Crystal record: ScInS2Se (P2/m)

This crystal was modelled from ScGaS2Se (P2/m; itself a randomly generated crystal) by replacing Ga by In.

How was it computed?
Structure relaxed by PBEsol in the program VASP. Also run on that structure: r2SCAN+rVV10 (VASP). Relaxed separately: the machine-learned potential PET-OMat-S.

Computing times, on virtual CPUs of a shared server
Method | k-points | One run
PBEsol (VASP) | 11×12×5 | 4.8 min on 2 CPUs
r2SCAN+rVV10 (VASP) | 11×12×5 | 16 min on 2 CPUs
PET-OMat-S | n/a | under 1 s on 1 CPU
One run is the wall time to compute the 5-atom cell from scratch, at fixed geometry with those k-points, plus any analysis of its bands, orbitals and charges, which differs between methods.

A machine-learned potential finds that this structure, once disturbed, distorts and gains at least 60 meV per atom. The formation energy's elemental references include the S8 molecule.

What does the calculation predict?
Property | Method and value
Band gap (eV) | PBEsol gives 0.00, r2SCAN+rVV10 gives 0.26
Formation energy (eV/atom) | PBEsol gives −0.995, PET-OMat-S gives −0.969
Volume per atom (Å³) | PBEsol gives 22.52, PET-OMat-S gives 23.72

It has no band gap in PBEsol.

What is known of its stability?
At 0 K, PET-OMat-S finds almost no stiffness against one strain.

Where are the atoms?
The crystal is monoclinic (P2/m). Its primitive cell in POSCAR format:
ScInS2Se
1.0
3.8506 0 -0.1084
0 3.6664 0
-1.3451 0 8.0143
S Sc In Se
2 1 1 1
Direct
0.3175 0.5 0.1806
0.6825 0.5 0.8194
0.5 0.5 0.5
0.5 0 0
0 0 0.5

Sc has 2 S at 2.55 and 4 Se at 2.66 Å; In has 4 S at 2.53 Å.